Relaxed structures: Fm-3m TiC(100) on Im-3m Li(100)

5 cells of TiC(100) on 4 of Li(100), with [031] along [001]; the film is strained by +1.6% and +1.6% in the plane and −0.6% along its normal. The learned potential PET-MAD placed the film on the substrate, for up to three pairs of terminations. DFT then relaxed up to 6 Å on each side of the interface, with the rest of the substrate held and the rest of the film rigid, and the same atoms of each slab alone.

The interface (30 C, 28 Li and 30 Ti atoms), relaxed in r2SCAN+rVV10:
88
Lattice="6.9478 0 0 0 6.9478 0 0 0 36" pbc="T T F"
Li 0.001 0.014 6.512
Li 3.475 0.014 6.512
Li 0.001 3.488 6.512
Li 3.475 3.488 6.512
Li 1.738 1.748 8.362
Li 5.212 1.748 8.362
Li 1.738 5.222 8.362
Li 5.212 5.222 8.362
Li 0 0.004 10.038
Li 3.474 0.004 10.038
Li 0 3.478 10.038
Li 3.474 3.478 10.038
Li 1.737 1.737 11.724
Li 5.211 1.737 11.724
Li 1.737 5.211 11.724
Li 5.211 5.211 11.724
Li 3.61 6.772 13.612
Li 6.796 6.804 13.588
Li 3.703 3.602 13.703
Li 6.808 3.674 13.677
Li 1.733 1.747 14.729
Li 5.265 1.646 14.909
Li 1.761 5.253 14.901
Li 5.186 5.248 16.506
Li 3.623 0.858 16.786
Li 6.75 2.695 16.787
Li 2.629 3.675 16.79
Li 0.794 6.797 16.784
C 5.193 5.241 18.713
C 3.8 1.076 18.797
C 6.584 2.46 18.799
C 2.41 3.849 18.799
C 1.026 6.632 18.797
Ti 5.874 0.386 18.916
Ti 1.717 1.767 18.939
Ti 4.51 3.15 18.919
Ti 0.337 4.559 18.919
Ti 3.101 5.923 18.916
C 5.882 0.374 20.949
C 3.112 5.931 20.949
Ti 3.804 1.068 21.003
C 1.718 1.767 20.959
Ti 6.58 2.466 21.003
C 4.502 3.16 20.951
Ti 2.418 3.853 21.003
C 0.326 4.551 20.951
Ti 5.192 5.241 21.004
Ti 1.019 6.629 21.003
Ti 5.887 0.379 23.132
C 3.804 1.074 23.105
Ti 1.719 1.767 23.133
C 6.582 2.461 23.105
Ti 4.498 3.156 23.131
C 2.412 3.852 23.105
Ti 0.33 4.547 23.132
C 5.193 5.241 23.099
Ti 3.107 5.936 23.131
C 1.025 6.63 23.105
C 5.889 0.376 25.27
Ti 3.802 1.073 25.263
C 1.72 1.766 25.27
Ti 6.581 2.463 25.263
C 4.499 3.155 25.27
Ti 2.412 3.853 25.263
C 0.33 4.545 25.27
Ti 5.192 5.242 25.263
C 3.11 5.935 25.27
Ti 1.023 6.632 25.263
Ti 5.887 0.378 27.396
C 3.802 1.071 27.408
Ti 1.718 1.768 27.396
C 6.581 2.461 27.408
Ti 4.497 3.157 27.396
C 2.413 3.85 27.408
Ti 0.328 4.547 27.396
C 5.192 5.24 27.408
Ti 3.107 5.936 27.396
C 1.023 6.63 27.408
Ti 3.802 1.071 29.468
Ti 6.582 2.461 29.468
Ti 2.413 3.851 29.468
Ti 5.192 5.24 29.468
Ti 1.023 6.63 29.468
C 5.887 0.378 29.562
C 1.718 1.767 29.562
C 4.497 3.157 29.562
C 0.329 4.546 29.562
C 3.108 5.936 29.562

The strained slab of Fm-3m TiC(100) alone (30 C and 30 Ti atoms), relaxed in r2SCAN+rVV10:
60
Lattice="6.9478 0 0 0 6.9478 0 0 0 24" pbc="T T F"
C 3.807 1.07 6.631
C 6.586 2.459 6.631
C 2.417 3.849 6.631
C 5.196 5.239 6.631
C 1.028 6.628 6.631
Ti 5.891 0.375 6.716
Ti 1.722 1.765 6.716
Ti 4.502 3.154 6.716
Ti 0.333 4.544 6.716
Ti 3.112 5.933 6.716
C 5.891 0.375 8.775
Ti 3.807 1.07 8.792
C 1.723 1.765 8.775
Ti 6.586 2.46 8.792
C 4.502 3.154 8.775
Ti 2.417 3.849 8.792
C 0.333 4.544 8.775
Ti 5.196 5.239 8.792
C 3.112 5.933 8.775
Ti 1.028 6.628 8.792
Ti 5.891 0.375 10.93
C 3.807 1.07 10.918
Ti 1.723 1.765 10.93
C 6.586 2.459 10.918
Ti 4.502 3.154 10.93
C 2.418 3.849 10.918
Ti 0.333 4.544 10.93
C 5.197 5.238 10.918
Ti 3.112 5.934 10.93
C 1.028 6.628 10.918
C 5.893 0.374 13.078
Ti 3.806 1.071 13.072
C 1.724 1.764 13.078
Ti 6.585 2.461 13.072
C 4.503 3.153 13.078
Ti 2.417 3.85 13.072
C 0.335 4.543 13.078
Ti 5.196 5.24 13.072
C 3.114 5.932 13.078
Ti 1.027 6.629 13.072
Ti 5.891 0.376 15.204
C 3.807 1.069 15.217
Ti 1.722 1.765 15.204
C 6.586 2.458 15.217
Ti 4.502 3.155 15.204
C 2.417 3.848 15.217
Ti 0.333 4.544 15.204
C 5.196 5.237 15.217
Ti 3.112 5.934 15.204
C 1.028 6.627 15.217
Ti 3.807 1.069 17.277
Ti 6.586 2.458 17.277
Ti 2.417 3.848 17.277
Ti 5.196 5.238 17.277
Ti 1.028 6.627 17.277
C 5.891 0.375 17.371
C 1.723 1.765 17.371
C 4.502 3.154 17.371
C 0.333 4.544 17.371
C 3.112 5.933 17.371
